Relaxed crystal structures

Nb6GaC4 (P63/mmc), relaxed in r2SCAN:
{"group": "P6_3/mmc", "cell": {"a": 3.145, "c": 33.88}, "sites": [["Nb", "4f", "1/3", "2/3", 0.0363], ["Nb", "4f", "1/3", "2/3", 0.6114], ["Nb", "4e", 0, 0, 0.1855], ["Ga", "2d", "1/3", "2/3", 0.75], ["C", "4e", 0, 0, 0.0719], ["C", "4f", "1/3", "2/3", 0.1502]]}

Ti5NbC3 (C2/m), relaxed in r2SCAN:
{"group": "C2/m", "cell": {"a": 10.579, "b": 6.121, "c": 18.302, "beta": 125.19}, "sites": [["Nb", "4i", 0.2479, 0, 0.084], ["Nb", "4i", 0.2472, 0, 0.5807], ["Ti", "4i", 0.2473, 0, 0.2454], ["Ti", "4i", 0.2409, 0, 0.9098], ["Ti", "4i", 0.2448, 0, 0.4182], ["Ti", "4i", 0.2424, 0, 0.752], ["Ti", "8j", 0.0082, 0.2393, 0.0865], ["Ti", "8j", 0.0054, 0.2384, 0.4179], ["Ti", "8j", 0.0031, 0.2377, 0.7512], ["C", "2a", 0, 0, 0], ["C", "2c", 0, 0, 0.5], ["C", "4i", 0.0011, 0, 0.3334], ["C", "4i", 0.0041, 0, 0.168], ["C", "4f", 0.25, 0.25, 0.5], ["C", "8j", 0.252, 0.251, 0.1679]]}

Ti5NbC3 (C2/m), relaxed in PBEsol:
{"group": "C2/m", "cell": {"a": 9.466, "b": 7.054, "c": 7.775, "beta": 115.18}, "sites": [["Ti", "4g", 0, 0.2993, 0], ["Ti", "4i", 0.2339, 0, 0.0297], ["Ti", "4i", 0.4315, 0, 0.6339], ["Ti", "8j", 0.168, 0.202, 0.6694], ["Nb", "4i", 0.0999, 0, 0.3015], ["C", "2a", 0, 0, 0], ["C", "2c", 0, 0, 0.5], ["C", "4i", 0.3339, 0, 0.8342], ["C", "4i", 0.3376, 0, 0.332]]}

Ti5NbC3 (C2/m), relaxed in PBEsol:
{"group": "C2/m", "cell": {"a": 10.493, "b": 6.07, "c": 18.161, "beta": 125.19}, "sites": [["Nb", "4i", 0.2481, 0, 0.0836], ["Nb", "4i", 0.2478, 0, 0.5813], ["Ti", "4i", 0.2471, 0, 0.2453], ["Ti", "4i", 0.2417, 0, 0.9104], ["Ti", "4i", 0.2448, 0, 0.4182], ["Ti", "4i", 0.2433, 0, 0.7521], ["Ti", "8j", 0.0076, 0.2402, 0.0862], ["Ti", "8j", 0.0053, 0.2385, 0.4178], ["Ti", "8j", 0.003, 0.2383, 0.7513], ["C", "2a", 0, 0, 0], ["C", "2c", 0, 0, 0.5], ["C", "4i", 0.0007, 0, 0.333], ["C", "4i", 0.0035, 0, 0.1677], ["C", "4f", 0.25, 0.25, 0.5], ["C", "8j", 0.2518, 0.251, 0.1677]]}
